Relaxed surfaces of HfZr3O8 (P-42m)

Miller indices refer to the conventional cell with roughly a = 5.1 Å, c = 5.2 Å. A slab's termination, or an adsorbate's site, needn't be the most stable one. Unless it was free, the lattice is the bulk crystal's, which may come from another functional.

A (112) slab (5 Hf, 40 O and 15 Zr atoms), relaxed in r2SCAN with the first 24 atoms held:
60
Lattice="7.1902 0 0 0 8.8861 0 0 0 26.1742" pbc="T T F"
Zr 1.798 0.239 11.497
Zr 5.393 0.239 11.497
O 1.812 2.626 11.725
O 5.378 2.626 11.725
O 1.808 7.065 11.719
O 5.382 7.065 11.719
O 3.595 0.836 12.337
O 0 0.853 12.324
O 0 5.294 12.316
O 3.595 5.271 12.333
Zr 0 3.227 12.553
Hf 3.595 3.227 12.553
Zr 1.798 6.216 13.609
Zr 5.393 6.216 13.609
O 1.787 4.156 13.831
O 5.403 4.156 13.831
O 1.783 8.603 13.837
O 5.407 8.603 13.837
O 0 2.362 14.446
O 3.595 2.385 14.429
O 0 6.813 14.449
O 3.595 6.83 14.437
Hf 0 0.318 14.665
Zr 3.595 0.318 14.665
O 1.811 8.877 7.44
O 5.379 8.877 7.44
Zr 0 0.45 8.249
O 0 2.495 8.238
O 3.595 2.495 8.24
Hf 3.595 0.462 8.275
Zr 1.799 3.171 9.476
Zr 5.391 3.171 9.476
O 1.781 5.474 9.541
O 5.409 5.474 9.541
O 1.807 1.159 9.704
O 5.383 1.159 9.704
O 0 8.086 9.996
O 3.595 8.098 9.977
O 0 3.789 10.366
O 3.595 3.806 10.357
Hf 0 6.072 10.443
Zr 3.595 6.076 10.446
Zr 1.8 3.365 15.718
Zr 5.39 3.365 15.718
O 1.804 5.653 15.796
O 5.386 5.653 15.796
O 1.802 1.344 16.169
O 5.388 1.344 16.169
O 0 8.281 16.456
O 3.595 8.28 16.455
O 0 3.977 16.623
O 3.595 3.989 16.631
Zr 0 6.265 16.665
Hf 3.595 6.276 16.683
Zr 1.802 0.085 17.908
Zr 5.388 0.085 17.908
O 1.832 6.928 17.922
O 5.358 6.928 17.922
O 0 0.542 18.736
O 3.595 0.564 18.734

A (102) slab (10 Hf, 80 O and 30 Zr atoms), relaxed in r2SCAN with the first 44 atoms held:
120
Lattice="10.1685 0 0 0 11.4307 0 0 0 26.6121" pbc="T T F"
O 1.261 1.731 11.309
O 6.345 1.731 11.309
O 1.278 7.434 11.323
O 6.363 7.434 11.323
O 3.806 1.97 11.812
O 8.89 1.97 11.812
O 3.823 7.704 11.811
O 8.908 7.704 11.811
Zr 2.542 3.578 12.145
Zr 7.626 3.578 12.145
Hf 0 9.293 12.145
Hf 5.084 9.293 12.145
O 3.806 5.186 12.478
O 8.89 5.186 12.478
O 3.823 10.882 12.479
O 8.908 10.882 12.479
O 1.261 5.424 12.981
O 6.345 5.424 12.981
O 1.278 11.152 12.966
O 6.363 11.152 12.966
Zr 0 1.316 13.306
Zr 5.084 1.316 13.306
Zr 2.542 7.032 13.306
Zr 7.626 7.032 13.306
O 1.278 2.911 13.646
O 6.363 2.911 13.646
O 1.261 8.639 13.631
O 6.345 8.639 13.631
O 3.823 3.181 14.133
O 8.908 3.181 14.133
O 3.806 8.877 14.134
O 8.89 8.877 14.134
Hf 0 4.77 14.467
Hf 5.084 4.77 14.467
Zr 2.542 10.485 14.467
Zr 7.626 10.485 14.467
O 3.806 0.663 14.8
O 8.89 0.663 14.8
O 3.823 6.359 14.802
O 8.908 6.359 14.802
O 1.261 0.902 15.303
O 6.345 0.902 15.303
O 1.278 6.629 15.289
O 6.363 6.629 15.289
O 3.291 3.306 7.204
O 9.378 9.002 7.235
O 1.146 0.093 7.497
O 1.384 5.82 7.501
Zr 2.499 1.516 7.65
Hf 0.046 7.24 7.684
O 8.969 3.342 8.125
O 3.729 9.089 8.115
O 6.011 3.152 8.29
O 6.66 8.882 8.291
O 1.374 2.704 8.645
Zr 2.523 4.543 8.584
Zr 10.164 10.265 8.59
O 1.152 8.438 8.652
Zr 7.4 4.392 8.817
Zr 5.296 10.147 8.831
O 6.188 0.506 9.136
O 6.532 6.203 9.135
O 3.529 0.911 9.251
O 9.206 6.623 9.25
O 9.168 0.666 9.478
O 3.557 6.357 9.472
Zr 2.847 8.279 9.737
Hf 5.142 2.295 9.819
Hf 9.876 2.569 9.752
Zr 7.55 8.019 9.807
O 3.743 3.846 10.104
O 8.944 9.597 10.112
O 8.706 4.111 10.403
O 3.998 9.838 10.406
O 1.218 4.428 10.474
O 1.295 10.144 10.501
O 6.209 4.121 10.685
O 6.477 9.845 10.694
Zr 7.678 0.129 10.845
Zr 5.042 5.839 10.841
Zr 2.545 0.19 11.118
Zr 10.16 5.912 11.115
Zr 7.629 2.442 15.494
Zr 5.076 8.151 15.497
Zr 2.594 2.503 15.767
Zr 10.126 8.224 15.771
O 1.393 4.218 15.918
O 1.125 9.942 15.927
O 6.379 3.919 16.111
O 6.302 9.635 16.138
O 9.082 4.225 16.206
O 3.622 9.952 16.209
O 3.859 4.466 16.501
O 8.827 10.217 16.508
Hf 0.058 0.337 16.793
Zr 2.466 6.044 16.805
Hf 4.791 0.063 16.86
Zr 7.931 5.784 16.875
O 4.084 1.967 17.134
O 8.642 7.706 17.14
O 8.613 1.721 17.361
O 4.122 7.44 17.362
O 1.104 2.126 17.476
O 1.447 7.86 17.477
Zr 0.212 3.916 17.781
Zr 2.316 9.671 17.796
Zr 5.08 3.798 18.023
O 6.236 5.625 17.96
Zr 7.607 9.52 18.028
O 6.458 11.359 17.967
O 1.575 5.181 18.321
O 0.927 10.911 18.322
O 8.813 4.974 18.497
O 3.885 10.721 18.487
Hf 5.13 6.823 18.928
Zr 7.583 1.117 18.962
O 6.231 2.54 19.115
O 6.468 8.243 19.111
O 4.294 5.062 19.377
O 8.375 10.757 19.408

A (001) slab (2 Hf, 16 O and 6 Zr atoms), relaxed in r2SCAN with the first 8 atoms held:
24
Lattice="5.0842 0 0 0 5.0842 0 0 0 24.886" pbc="T T F"
Zr 2.542 0 11.134
Zr 0 2.542 11.134
O 1.278 1.278 12.165
O 3.806 3.806 12.165
O 3.823 1.261 12.721
O 1.261 3.823 12.721
Hf 0 0 13.745
Zr 2.542 2.542 13.745
O 3.832 1.253 7.553
O 1.253 3.832 7.553
Zr 2.542 2.542 8.443
Hf 0 0 8.528
O 1.287 1.287 9.415
O 3.797 3.797 9.415
O 3.852 1.233 10.158
O 1.233 3.852 10.158
O 1.263 1.263 14.717
O 3.821 3.821 14.717
O 3.81 1.274 15.45
O 1.274 3.81 15.45
Zr 2.542 0 16.39
Zr 0 2.542 16.39
O 1.272 1.272 17.332
O 3.812 3.812 17.332

A (111) slab (4 Hf, 32 O and 12 Zr atoms), relaxed in r2SCAN with the first 24 atoms held:
48
Lattice="7.1902 0 0 3.5951 6.3394 0 0 0 25.6913" pbc="T T F"
O 3.595 4.116 10.485
O 7.19 4.132 10.461
O 1.812 1.419 10.793
O 5.378 1.419 10.793
Hf 3.595 2.262 11.373
Zr 7.19 2.262 11.373
Zr 5.393 5.431 11.373
Zr 8.988 5.431 11.373
O 3.595 6.286 11.949
O 7.19 6.274 11.966
O 5.403 3.563 12.269
O 8.977 3.563 12.269
O 3.595 2.093 13.422
O 7.19 2.077 13.446
O 5.378 5.719 13.754
O 9.002 5.719 13.754
Zr 3.595 0.223 14.334
Hf 7.19 0.223 14.334
Zr 5.393 3.393 14.334
Zr 8.988 3.393 14.334
O 3.595 4.236 14.927
O 7.19 4.247 14.91
O 1.808 1.524 15.23
O 5.382 1.524 15.23
O 3.595 6.233 7.557
O 7.19 6.237 7.58
O 5.416 3.432 7.803
O 8.964 3.432 7.803
Zr 3.595 4.377 8.403
Hf 7.19 4.378 8.411
Zr 1.801 1.118 8.507
Zr 5.389 1.118 8.507
O 7.19 1.944 9.096
O 3.595 1.979 9.069
O 5.385 5.591 9.338
O 8.995 5.591 9.338
O 3.595 0.058 16.364
O 7.19 0.059 16.367
O 5.402 3.698 16.621
O 8.978 3.698 16.621
Zr 3.595 4.513 17.183
Hf 7.19 4.554 17.193
Zr 1.795 1.274 17.306
Zr 5.395 1.274 17.306
O 3.595 2.241 17.899
O 7.19 2.235 17.91
O 5.428 5.75 18.14
O 8.952 5.75 18.14

A (110) slab (6 Hf, 48 O and 18 Zr atoms), relaxed in r2SCAN with the first 36 atoms held:
72
Lattice="7.1902 0 0 0 10.4428 0 0 0 25.8138" pbc="T T F"
O 0 1.58 11.099
O 3.595 1.58 11.12
Zr 1.798 2.611 11.109
Zr 5.393 2.611 11.109
O 0 4.198 11.124
O 3.595 4.198 11.095
O 0 6.801 11.099
O 3.595 6.801 11.12
Zr 1.798 7.832 11.109
Zr 5.393 7.832 11.109
O 0 9.419 11.124
O 3.595 9.419 11.095
Hf 0 0 12.907
Zr 3.595 0 12.907
O 1.783 1.023 12.907
O 5.407 1.023 12.907
O 1.808 3.641 12.907
O 5.382 3.641 12.907
Hf 0 5.221 12.907
Zr 3.595 5.221 12.907
O 1.783 6.245 12.907
O 5.407 6.245 12.907
O 1.808 8.863 12.907
O 5.382 8.863 12.907
O 0 1.58 14.715
O 3.595 1.58 14.694
Zr 1.798 2.611 14.704
Zr 5.393 2.611 14.704
O 0 4.198 14.69
O 3.595 4.198 14.719
O 0 6.801 14.715
O 3.595 6.801 14.694
Zr 1.798 7.832 14.704
Zr 5.393 7.832 14.704
O 0 9.419 14.69
O 3.595 9.419 14.719
O 0 6.517 7.548
O 3.595 6.513 7.527
O 0 9.128 7.573
O 3.595 9.131 7.594
Zr 1.799 7.741 7.789
Zr 5.391 7.741 7.789
O 1.813 0.987 9.255
O 5.378 0.987 9.255
O 1.791 3.931 9.272
O 5.399 3.931 9.272
Zr 0 5.17 9.333
Zr 0 10.396 9.288
Hf 3.595 10.385 9.292
Hf 3.595 5.219 9.352
O 1.82 6.429 9.372
O 5.371 6.429 9.372
O 1.79 8.916 9.387
O 5.4 8.916 9.387
O 1.82 1.208 16.442
O 5.371 1.208 16.442
O 1.79 3.695 16.427
O 5.4 3.695 16.427
Zr 0 5.175 16.526
Hf 3.595 5.163 16.521
O 1.791 9.152 16.542
O 5.399 9.152 16.542
Zr 0 10.391 16.481
Hf 3.595 10.44 16.462
O 1.813 6.209 16.559
O 5.378 6.209 16.559
Zr 1.799 2.52 18.025
Zr 5.391 2.52 18.025
O 0 3.907 18.241
O 3.595 3.91 18.219
O 0 1.296 18.266
O 3.595 1.292 18.287
